Relaxed structures from a DFT study of these cases:
- an O vacancy near the interface of amorphous HfO2 on amorphous InGaZn4O7
- an O vacancy with added NH near the interface of amorphous HfO2 on amorphous InGaZn4O7

They can include metastable forms and reference structures, such as a clean host or a free molecule. Learned potentials proposed many of the starting structures, and made any amorphous part.

A periodic cell (Ga11HHf40In11NO156Zn44, charge +2), relaxed in r2SCAN:
264
Lattice="11 0 0 0 11 0 0 0 26.5684" pbc="T T T"
O 4.386 8.589 0.112
O 2.938 6.446 0.648
O 10.935 7.092 0.562
In 1.433 2.516 0.837
O 6.735 8.941 0.941
O 9.686 9.469 0.905
Zn 0.101 10.783 1.044
Zn 7.32 7.093 1.13
O 6.158 5.532 1.314
O 1.865 9.97 1.296
Zn 5.905 1.773 1.427
Zn 2.845 8.35 1.422
O 1.267 4.471 1.467
O 5.169 10.963 1.509
In 7.965 10.482 1.615
O 10.828 1.556 2.018
Zn 4.403 5.999 1.968
Zn 3.302 0.049 2.089
Zn 10.148 7.902 2.188
O 7.769 1.426 2.318
O 2.605 1.84 2.449
O 5.376 3.234 2.547
Zn 5.496 9.132 2.536
O 8.877 4.114 2.664
Zn 6.909 4.352 2.698
Ga 9.273 2.349 2.773
O 8.398 7.244 2.785
O 4.196 7.787 2.855
Zn 1.45 5.17 3.209
O 3.437 5.4 3.6
O 0.097 6.506 3.639
O 7.021 9.939 3.584
Zn 0.966 1.833 3.701
In 3.71 3.2 3.718
O 10.245 9.168 3.903
O 3.975 10.565 3.952
In 9.035 5.699 4.114
Zn 5.768 0.246 4.357
O 1.7 3.514 4.425
O 9.944 1.874 4.508
O 2.175 8.353 4.545
Zn 8.199 8.694 4.472
O 7.075 4.872 4.606
Ga 3.591 7.027 4.603
Zn 10.138 10.938 4.7
Ga 0.393 7.952 4.758
O 5.018 2.063 5.002
O 1.263 0.294 5.072
Ga 2.735 10.029 5.136
Zn 6.359 3.356 5.471
O 8.265 7.184 5.662
O 5.047 7.382 5.676
O 10.05 4.959 5.849
Zn 1.048 4.685 5.902
Zn 9.563 3.068 6.095
Zn 6.518 6.143 6.077
O 8.881 10.384 6.076
O 2.385 6.099 6.234
O 6.005 10.855 6.358
Ga 1.178 1.352 6.621
O 0.089 7.934 6.566
Zn 4.674 1.31 6.746
O 7.766 2.425 6.715
Zn 5.37 8.988 6.697
O 3.304 9.493 6.848
Ga 7.688 0.508 6.907
O 0.46 2.998 6.919
O 5.355 4.513 6.86
In 9.471 6.566 7.312
Zn 10.197 9.577 7.329
O 2.854 1.134 7.366
Zn 3.713 5.306 7.452
Zn 1.993 7.67 7.527
O 0.092 0.312 7.697
O 7.639 5.52 7.949
O 6.357 8.339 8.3
In 6.598 3.657 8.396
Ga 2.687 10.467 8.43
O 5.239 2.031 8.479
O 7.72 0.286 8.725
Zn 0.652 3.889 8.704
O 10.678 5.559 8.726
O 9.39 8.404 8.71
O 3.493 6.894 8.825
O 1.48 9.101 8.814
O 2.617 4.154 8.859
Zn 3.328 2.368 9.184
Ga 0.271 0.934 9.433
Zn 4.642 8.357 9.38
O 4.241 10.261 9.537
Zn 5.791 0.559 9.579
In 6.753 6.461 9.573
O 2.079 0.786 9.802
In 7.698 9.357 9.755
O 10.739 2.606 9.851
O 5.366 4.899 10.01
In 10.915 8.94 10.233
Zn 8.306 1.383 10.404
O 7.396 3.138 10.394
In 3.312 5.484 10.419
O 10.142 10.893 10.391
Ga 10.299 5.907 10.466
O 6.07 8.013 10.808
O 8.44 6.126 10.863
O 4.087 2.126 11.021
O 0.551 7.134 11.005
O 6.94 0.017 11.083
Zn 5.603 3.364 11.339
In 3.412 0.021 11.461
O 8.922 8.882 11.459
Zn 8.428 4.287 11.646
O 10.44 4.57 11.748
Zn 10.813 2.643 11.804
O 1.682 9.816 11.862
Zn 2.082 7.944 12.027
O 2.323 4.563 12.093
O 3.73 6.891 12.058
Zn 9.355 10.639 12.211
O 9.115 1.639 12.284
Zn 2.827 2.667 12.484
Zn 8.251 7.403 12.491
Ga 5.174 7.985 12.491
O 4.746 9.777 12.55
Zn 6.404 10.816 12.933
O 1.024 1.773 13.081
O 5.141 4.015 13.143
Zn 0.618 5.438 13.141
O 3.777 1.011 13.427
O 6.489 7.055 13.413
Zn 1.056 10.767 13.484
O 8.167 4.15 13.575
Zn 3.528 5.187 13.553
O 1.381 7.259 13.683
O 6.593 1.626 13.802
O 10.227 10.026 13.833
Ga 8.31 2.313 13.854
O 9.459 6.761 13.865
Zn 6.442 5.1 14.048
Zn 10.709 8.151 14.287
O 7.217 9.622 14.283
O 2.978 3.197 14.567
Zn 4.079 10.375 14.61
Hf 4.87 2.289 14.7
N 10.975 4.348 14.653
O 4.512 8.399 14.756
Hf 1.103 2.692 14.96
O 2.094 10.035 14.988
O 9.379 1.553 15.157
Hf 9.258 5.356 15.321
O 3.173 5.951 15.298
Hf 2.55 7.877 15.31
Hf 8.815 10.366 15.386
Hf 6.552 7.952 15.465
O 7.233 5.984 15.652
O 4.811 0.746 16.037
O 5.245 3.879 15.952
O 0.647 7.883 16.091
O 8.515 8.407 16.131
O 8.236 3.811 16.23
O 0.876 1.363 16.377
O 7.62 0.475 16.592
O 10.367 10.041 16.583
O 1.696 3.895 16.798
H 0.959 4.511 16.942
Hf 3.613 4.957 17.027
O 5.224 6.472 17.025
O 5.916 9.067 17.041
Hf 1.375 10.382 17.017
O 9.839 6.036 17.131
O 2.897 8.816 17.149
Hf 8.829 2.115 17.198
Hf 6.668 4.694 17.392
Hf 10.16 8.05 17.453
Hf 5.881 0.07 17.688
O 10.287 3.528 18.086
Hf 4.453 7.961 18.18
O 7.285 2.816 18.295
O 2.136 0.663 18.356
O 10.113 1.005 18.391
O 2.974 6.275 18.387
Hf 0.913 2.24 18.505
O 4.906 4.221 18.456
O 0.445 9.338 18.619
O 7.694 5.84 18.748
O 8.82 8.635 18.946
O 4.694 9.897 18.944
O 7.425 0.202 19.075
O 5.109 1.486 19.211
Hf 9.578 5.123 19.219
O 2.25 3.731 19.285
O 0.258 6.781 19.322
Hf 9.295 10.59 19.634
O 5.611 7.426 19.818
Hf 4.147 3.201 20.048
Hf 1.808 5.614 20.138
Hf 7.166 1.973 20.3
Hf 7.652 7.664 20.287
O 8.628 3.616 20.37
Hf 1.052 8.737 20.411
O 0.569 1.942 20.51
Hf 4.331 10.96 20.563
O 2.696 7.53 20.716
O 2.385 10.255 20.669
O 10.917 4.65 20.775
O 8.913 1.103 20.899
O 8.943 6.369 20.976
O 5.866 3.389 21.101
O 10.845 10.303 21.062
O 3.314 1.651 21.182
O 3.561 4.958 21.206
O 8.315 9.492 21.308
O 6.125 0.517 21.456
Hf 9.975 2.716 21.576
Hf 4.677 7.342 21.668
Hf 1.556 0.716 21.862
O 4.715 9.409 21.87
O 10.947 7.923 22.066
O 6.703 7.939 22.158
O 1.388 5.866 22.34
Hf 10.192 5.88 22.511
O 5.754 5.85 22.638
O 7.853 2.529 22.704
Hf 6.603 10 22.685
O 1.702 3.155 22.921
Hf 9.918 9.825 22.896
O 10.807 1.12 22.971
Hf 6.492 4.024 22.963
Hf 2.913 4.598 23.145
O 1.499 9.696 23.068
O 10.296 3.906 23.22
O 3.587 7.28 23.379
O 8.272 5.429 23.504
Hf 1.555 7.661 23.457
O 4.601 3.436 23.627
O 8.284 10.843 23.573
O 2.361 0.925 23.808
O 8.861 8.199 23.774
Hf 7.098 7.056 24.102
O 5.72 0.584 24.249
Hf 0.516 2.436 24.497
O 10.965 6.696 24.494
O 6.08 8.877 24.495
Hf 7.724 1.443 24.659
Hf 4.039 1.836 24.847
O 2.451 5.639 24.841
O 10.719 9.692 24.829
Zn 9.102 4.085 24.887
O 7.143 3.525 24.993
O 9.507 2.104 25.134
Hf 1.81 10.389 25.077
O 5.596 6.078 25.252
O 2.123 8.362 25.287
Hf 3.901 7.116 25.473
O 2.392 2.896 25.566
O 10.974 4.078 25.74
Hf 9.836 8.072 25.669
O 3.662 0.009 25.786
O 8.148 7.013 25.932
O 0.78 0.894 26.051
Hf 5.554 10.153 26.055
O 7.288 0.343 26.327
Zn 5.899 4.388 26.278
O 5.119 2.59 26.381
Hf 1.076 5.631 26.392

A periodic cell (Ga11HHf40In11NO156Zn44, charge +2), relaxed in r2SCAN:
264
Lattice="11 0 0 0 11 0 0 0 26.5684" pbc="T T T"
O 4.4 8.605 0.14
O 10.944 7.108 0.569
O 2.95 6.468 0.677
In 1.434 2.519 0.862
O 9.704 9.482 0.899
O 6.748 8.947 0.961
Zn 7.339 7.101 1.144
Zn 0.131 10.783 1.061
O 6.177 5.541 1.33
Zn 5.923 1.784 1.445
O 1.884 9.978 1.357
O 1.273 4.478 1.491
Zn 2.865 8.363 1.462
O 5.186 10.976 1.517
In 7.985 10.489 1.628
O 10.839 1.56 2.036
Zn 4.421 6.011 1.99
Zn 3.324 0.065 2.117
Zn 10.157 7.914 2.199
O 7.784 1.437 2.322
O 2.62 1.852 2.471
O 5.387 3.247 2.559
Zn 5.516 9.141 2.56
O 8.886 4.122 2.691
Zn 6.919 4.362 2.722
Ga 9.285 2.356 2.795
O 8.411 7.253 2.798
O 4.222 7.793 2.886
Zn 1.464 5.18 3.232
O 3.453 5.407 3.618
O 7.041 9.953 3.599
Zn 0.979 1.841 3.72
In 3.722 3.21 3.741
O 0.108 6.516 3.653
O 10.255 9.179 3.917
O 3.998 10.567 3.97
In 9.044 5.715 4.136
Zn 5.786 0.252 4.384
O 1.711 3.525 4.441
O 9.956 1.879 4.528
Zn 8.218 8.729 4.523
O 7.081 4.88 4.627
Ga 3.603 7.028 4.636
O 2.189 8.361 4.561
Zn 10.157 10.944 4.734
Ga 0.406 7.963 4.77
O 5.03 2.071 5.02
O 1.283 0.304 5.083
Ga 2.752 10.036 5.152
Zn 6.378 3.358 5.499
O 8.266 7.193 5.682
O 5.059 7.387 5.708
Zn 1.054 4.7 5.918
O 10.053 4.971 5.869
Zn 9.574 3.076 6.119
Zn 6.527 6.145 6.11
O 8.886 10.372 6.094
O 2.4 6.109 6.243
O 6.012 10.859 6.378
Ga 1.193 1.368 6.631
O 0.097 7.937 6.576
O 7.777 2.426 6.731
Zn 5.372 8.992 6.738
Zn 4.684 1.316 6.768
Ga 7.698 0.508 6.929
O 0.475 3.013 6.927
O 5.362 4.518 6.877
O 3.313 9.507 6.868
In 9.474 6.581 7.34
O 2.861 1.145 7.388
Zn 10.218 9.576 7.367
Zn 3.717 5.311 7.478
Zn 1.996 7.679 7.546
O 0.087 0.328 7.685
O 7.632 5.539 7.973
O 6.361 8.355 8.343
In 6.596 3.669 8.428
Ga 2.682 10.478 8.448
O 5.236 2.039 8.503
O 7.711 0.29 8.743
Zn 0.656 3.904 8.719
O 10.696 5.583 8.742
O 9.41 8.404 8.743
O 3.497 6.916 8.83
O 1.462 9.12 8.814
O 2.622 4.165 8.876
Zn 3.324 2.375 9.207
Ga 0.247 0.943 9.425
Zn 4.644 8.371 9.431
Zn 5.758 0.563 9.618
In 6.753 6.478 9.613
O 4.208 10.267 9.584
O 2.053 0.798 9.818
O 10.689 2.615 9.809
In 7.72 9.367 9.783
O 5.362 4.909 10.028
In 10.953 8.957 10.294
Zn 8.289 1.37 10.42
O 7.387 3.136 10.413
In 3.308 5.528 10.436
O 10.119 10.897 10.377
Ga 10.302 5.932 10.482
O 8.444 6.137 10.886
O 6.049 8.02 10.854
O 4.092 2.1 11.045
O 6.913 0.004 11.088
O 0.564 7.134 11.054
Zn 5.594 3.368 11.361
O 8.941 8.894 11.487
In 3.328 10.991 11.504
Zn 8.439 4.285 11.641
O 10.441 4.565 11.734
Zn 10.792 2.637 11.759
O 1.592 9.814 11.926
O 2.334 4.584 12.066
O 3.709 6.901 12.093
Zn 2.061 7.965 12.162
Zn 9.438 10.643 12.241
O 9.104 1.615 12.286
Zn 2.778 2.667 12.401
Zn 8.279 7.427 12.53
Ga 5.163 7.959 12.561
O 4.717 9.763 12.595
Zn 6.411 10.781 12.932
O 1.032 1.841 12.98
Zn 0.639 5.383 13.091
O 5.174 4.017 13.167
O 6.532 7.041 13.415
O 3.696 0.936 13.468
O 8.227 4.12 13.58
Zn 3.518 5.129 13.609
Zn 1.047 10.851 13.688
O 6.559 1.617 13.775
O 1.389 7.136 13.765
Ga 8.287 2.28 13.851
O 9.462 6.737 13.906
O 10.206 9.983 13.884
Zn 6.502 5.106 13.956
Zn 10.741 8.119 14.305
O 7.153 9.594 14.297
O 3.012 3.192 14.382
Zn 4.083 10.258 14.582
Hf 4.85 2.241 14.701
O 4.509 8.223 14.723
N 0.105 4.433 14.784
O 2.19 9.727 14.886
Hf 1.206 2.644 14.985
O 9.318 1.536 15.178
Hf 9.233 5.316 15.338
O 3.092 5.746 15.435
Hf 2.57 7.715 15.41
Hf 8.739 10.331 15.379
H 0.675 4.944 15.475
Hf 6.496 7.859 15.529
O 0.967 0.83 15.621
O 7.208 5.904 15.623
O 4.776 0.665 16.001
O 5.123 3.754 16.058
O 0.63 7.937 16.15
O 8.448 8.358 16.139
O 8.194 3.787 16.247
O 7.543 0.473 16.561
O 10.239 10.003 16.643
O 1.904 3.277 16.822
Hf 1.31 10.255 16.881
O 5.333 6.538 17.037
O 5.86 9.085 17.027
Hf 3.42 4.642 17.138
O 9.787 6.027 17.141
Hf 8.753 2.088 17.2
O 2.886 8.751 17.193
Hf 6.602 4.717 17.394
Hf 10.082 8.029 17.467
Hf 5.843 0.05 17.674
O 1.943 0.67 18.105
O 10.27 3.51 18.087
Hf 4.447 7.909 18.207
O 10.144 1.026 18.313
O 7.25 2.833 18.325
O 2.957 6.209 18.346
Hf 0.922 2.289 18.532
O 4.897 4.249 18.527
O 0.328 9.364 18.653
O 7.681 5.815 18.778
O 8.756 8.633 18.947
O 7.47 0.226 19.03
O 4.707 9.869 18.978
O 5.089 1.475 19.223
Hf 9.573 5.099 19.208
O 2.311 3.775 19.257
O 0.269 6.802 19.345
Hf 9.347 10.579 19.577
O 5.621 7.396 19.843
Hf 4.178 3.207 20.107
Hf 1.84 5.651 20.105
Hf 7.194 1.96 20.282
Hf 7.651 7.636 20.294
O 8.636 3.614 20.388
Hf 1.061 8.749 20.382
O 0.621 1.968 20.535
O 2.744 7.552 20.643
O 2.388 10.283 20.601
Hf 4.351 10.947 20.576
O 10.937 4.644 20.768
O 8.963 1.106 20.85
O 8.964 6.363 20.988
O 5.9 3.373 21.128
O 10.867 10.32 21.067
O 3.327 1.645 21.208
O 3.591 4.995 21.213
O 8.341 9.497 21.312
O 6.163 0.502 21.446
Hf 10 2.719 21.578
Hf 4.687 7.348 21.676
Hf 1.574 0.693 21.861
O 4.717 9.411 21.905
O 10.962 7.961 22.076
O 6.712 7.944 22.166
O 1.406 5.915 22.334
Hf 10.234 5.882 22.493
O 7.896 2.521 22.724
O 5.78 5.851 22.655
Hf 6.622 9.999 22.69
Hf 9.905 9.831 22.868
O 10.832 1.139 22.973
O 1.749 3.239 22.983
Hf 6.529 4.026 22.969
O 1.6 9.719 23.053
O 10.324 3.914 23.222
Hf 2.966 4.681 23.161
O 3.575 7.231 23.378
O 8.294 5.429 23.521
Hf 1.55 7.696 23.474
O 4.628 3.465 23.645
O 8.294 10.85 23.584
O 2.362 0.976 23.816
O 8.855 8.214 23.784
Hf 7.109 7.061 24.114
O 5.739 0.606 24.258
Hf 0.559 2.454 24.5
O 10.976 6.708 24.5
O 6.081 8.88 24.508
Hf 7.743 1.445 24.674
O 10.765 9.667 24.784
Hf 4.054 1.863 24.852
Zn 9.128 4.087 24.877
O 2.466 5.645 24.889
O 7.166 3.53 25.005
O 9.529 2.126 25.142
Hf 1.834 10.412 25.062
O 5.602 6.093 25.271
O 2.159 8.389 25.293
Hf 3.905 7.134 25.497
O 2.421 2.887 25.62
O 10.998 4.085 25.749
Hf 9.849 8.084 25.666
O 3.679 0.023 25.779
O 8.159 7.022 25.943
O 0.79 0.89 26.057
Hf 5.566 10.164 26.065
O 7.31 0.336 26.335
Zn 5.92 4.407 26.287
O 5.163 2.603 26.388
Hf 1.086 5.638 26.421

A periodic cell (Ga11HHf40In11NO156Zn44, charge +3, net moment 1 μB), relaxed in r2SCAN:
264
Lattice="11 0 0 0 11 0 0 0 26.5684" pbc="T T T"
O 4.449 8.628 0.187
O 2.955 6.494 0.645
O 10.97 7.13 0.582
In 1.374 2.529 0.852
O 6.57 8.836 0.902
O 9.595 9.464 0.923
Zn 0.034 10.784 1.015
Zn 7.325 7.038 1.142
O 1.846 9.973 1.196
O 6.131 5.524 1.328
Zn 5.883 1.793 1.454
O 1.284 4.493 1.477
Zn 2.781 8.34 1.471
O 5.184 10.98 1.468
In 7.865 10.456 1.629
Zn 3.289 0.071 2.013
O 10.781 1.544 2.013
Zn 4.383 5.984 1.999
Zn 10.136 7.902 2.207
O 7.72 1.416 2.328
O 2.567 1.825 2.447
O 5.302 3.258 2.51
Zn 5.374 9.168 2.618
O 8.841 4.103 2.666
Zn 6.867 4.333 2.715
Ga 9.232 2.338 2.782
O 8.38 7.25 2.776
O 4.13 7.766 2.867
Zn 1.418 5.17 3.232
O 3.409 5.385 3.618
O 0.067 6.507 3.646
O 6.983 9.916 3.555
Zn 0.931 1.824 3.698
In 3.668 3.191 3.723
O 10.232 9.169 3.9
O 3.982 10.527 3.89
In 9.001 5.696 4.117
Zn 5.757 0.272 4.354
O 1.663 3.506 4.423
O 9.921 1.865 4.508
O 2.147 8.358 4.54
Zn 8.191 8.712 4.495
O 7.043 4.876 4.606
Ga 3.546 7.004 4.638
Zn 10.136 10.935 4.705
Ga 0.369 7.951 4.769
O 4.999 2.064 4.988
O 1.267 0.296 5.059
Ga 2.736 10.029 5.109
Zn 6.337 3.362 5.485
O 8.253 7.185 5.657
O 5.027 7.387 5.667
O 10.03 4.957 5.847
Zn 1.025 4.683 5.908
Zn 9.549 3.066 6.099
Zn 6.496 6.151 6.081
O 8.856 10.367 6.055
O 2.372 6.104 6.224
O 5.996 10.857 6.332
Ga 1.173 1.353 6.614
O 0.075 7.931 6.574
Zn 4.669 1.314 6.746
O 7.751 2.422 6.705
Zn 5.353 8.988 6.7
O 3.302 9.513 6.827
Ga 7.677 0.508 6.898
O 0.446 2.997 6.918
O 5.337 4.509 6.863
In 9.454 6.563 7.313
Zn 10.179 9.579 7.327
O 2.847 1.145 7.356
Zn 3.699 5.306 7.453
Zn 1.974 7.67 7.537
O 0.073 0.315 7.679
O 7.622 5.524 7.946
O 6.347 8.342 8.297
In 6.587 3.663 8.402
Ga 2.686 10.473 8.421
O 5.235 2.033 8.473
O 7.715 0.286 8.713
Zn 0.637 3.886 8.705
O 10.67 5.56 8.725
O 9.376 8.402 8.705
O 3.481 6.9 8.816
O 1.475 9.11 8.81
O 2.603 4.159 8.856
Zn 3.32 2.373 9.177
Ga 0.265 0.931 9.42
Zn 4.637 8.36 9.38
O 4.239 10.266 9.528
Zn 5.792 0.564 9.576
In 6.751 6.465 9.579
O 2.073 0.792 9.787
In 7.691 9.362 9.752
O 10.73 2.601 9.851
O 5.359 4.904 10.007
In 10.9 8.933 10.222
Zn 8.314 1.393 10.396
O 7.397 3.145 10.396
In 3.306 5.487 10.408
O 10.136 10.889 10.376
Ga 10.295 5.903 10.468
O 6.07 8.024 10.809
O 8.438 6.123 10.866
O 4.083 2.132 11.01
O 0.556 7.132 11
O 6.947 0.026 11.075
Zn 5.604 3.363 11.334
In 3.417 0.041 11.451
O 8.922 8.881 11.455
Zn 8.429 4.29 11.66
Zn 10.828 2.647 11.8
O 10.448 4.574 11.759
O 1.692 9.846 11.866
O 3.734 6.905 12.044
Zn 2.09 7.977 12.007
O 2.341 4.568 12.105
Zn 9.362 10.641 12.201
O 9.13 1.645 12.28
Zn 2.856 2.689 12.507
Zn 8.243 7.404 12.488
Ga 5.179 8.001 12.496
O 4.75 9.797 12.55
Zn 6.421 10.819 12.925
O 1.034 1.812 13.113
O 5.13 4.007 13.135
Zn 0.656 5.478 13.104
O 3.78 1.046 13.424
O 6.481 7.044 13.412
Zn 3.582 5.257 13.498
Zn 1.067 10.786 13.491
O 8.185 4.155 13.597
O 1.393 7.289 13.662
O 6.611 1.622 13.797
Ga 8.324 2.312 13.849
O 10.239 10.042 13.824
O 9.452 6.782 13.87
Zn 6.437 5.076 14.077
Zn 10.717 8.165 14.271
O 7.237 9.625 14.277
N 10.991 4.389 14.628
Zn 4.086 10.386 14.597
Hf 4.894 2.279 14.708
O 3.009 3.191 14.692
O 4.525 8.411 14.746
Hf 1.133 2.692 14.995
O 2.108 10.051 14.996
O 9.393 1.571 15.161
O 3.203 5.973 15.249
Hf 9.233 5.406 15.345
Hf 2.553 7.894 15.301
Hf 6.562 7.972 15.449
Hf 8.837 10.377 15.386
O 7.241 6.006 15.665
O 5.314 3.903 15.912
O 4.831 0.735 16.039
O 0.653 7.854 16.074
O 8.532 8.418 16.131
O 8.257 3.836 16.259
O 0.896 1.384 16.409
O 7.636 0.47 16.6
O 10.4 10.045 16.567
O 1.64 3.978 16.771
Hf 3.618 4.931 16.946
H 0.902 4.558 17.018
O 5.219 6.444 17.032
O 5.917 9.043 17.044
Hf 1.404 10.398 17.038
O 9.856 6.04 17.148
Hf 8.844 2.12 17.195
O 2.899 8.806 17.152
Hf 6.667 4.693 17.408
Hf 10.174 8.063 17.436
Hf 5.894 0.04 17.687
O 10.293 3.521 18.11
Hf 4.441 7.927 18.183
O 7.291 2.804 18.299
O 2.964 6.226 18.34
O 2.146 0.645 18.402
O 10.112 0.998 18.399
O 4.886 4.172 18.414
Hf 0.926 2.214 18.517
O 0.447 9.342 18.617
O 7.7 5.839 18.773
O 8.838 8.622 18.949
O 4.697 9.869 18.946
O 7.429 0.171 19.082
O 5.117 1.461 19.213
Hf 9.585 5.107 19.228
O 2.251 3.695 19.285
O 0.286 6.787 19.349
Hf 9.305 10.578 19.639
O 5.628 7.403 19.809
Hf 4.148 3.174 20.026
Hf 1.845 5.602 20.094
Hf 7.168 1.949 20.278
Hf 7.67 7.632 20.267
O 8.621 3.609 20.39
Hf 1.059 8.7 20.391
O 0.57 1.929 20.533
O 2.743 7.521 20.645
Hf 4.33 10.935 20.559
O 2.398 10.203 20.705
O 10.931 4.64 20.78
O 8.909 1.089 20.906
O 8.962 6.353 20.994
O 5.871 3.365 21.096
O 10.861 10.286 21.066
O 3.311 1.625 21.184
O 3.593 4.967 21.164
O 8.34 9.475 21.319
O 6.131 0.495 21.454
Hf 9.973 2.698 21.581
Hf 4.697 7.338 21.647
Hf 1.553 0.676 21.845
O 4.732 9.387 21.877
O 6.725 7.916 22.145
O 10.961 7.919 22.084
O 1.413 5.896 22.334
Hf 10.239 5.854 22.49
O 7.879 2.514 22.745
O 5.755 5.84 22.658
Hf 6.637 9.976 22.654
Hf 6.514 4.013 22.937
Hf 9.95 9.8 22.906
O 10.827 1.131 22.984
O 1.8 3.226 23.009
Hf 2.995 4.685 23.126
O 1.457 9.706 23.107
O 10.335 3.896 23.219
O 3.579 7.213 23.357
O 8.279 5.391 23.535
Hf 1.556 7.673 23.479
O 4.636 3.455 23.632
O 8.304 10.816 23.58
O 2.355 0.929 23.809
O 8.876 8.18 23.787
Hf 7.117 7.046 24.088
O 5.73 0.602 24.255
Hf 0.555 2.462 24.485
O 0.011 6.704 24.531
O 6.052 8.864 24.485
Hf 7.76 1.429 24.641
Hf 3.997 1.857 24.78
Zn 9.127 4.085 24.883
O 2.505 5.636 24.885
O 10.728 9.672 24.879
O 7.118 3.495 25.016
O 9.511 2.138 25.147
Hf 1.796 10.409 25.106
O 5.613 6.09 25.265
O 2.248 8.407 25.28
Hf 3.927 7.112 25.462
O 2.441 2.861 25.639
O 0.014 4.082 25.749
Hf 9.827 8.059 25.692
O 3.669 0.036 25.777
O 8.145 7 25.942
Hf 5.558 10.229 25.982
O 0.753 0.913 26.05
O 7.321 0.277 26.309
O 5.202 2.596 26.342
Zn 5.918 4.416 26.29
Hf 1.097 5.648 26.406
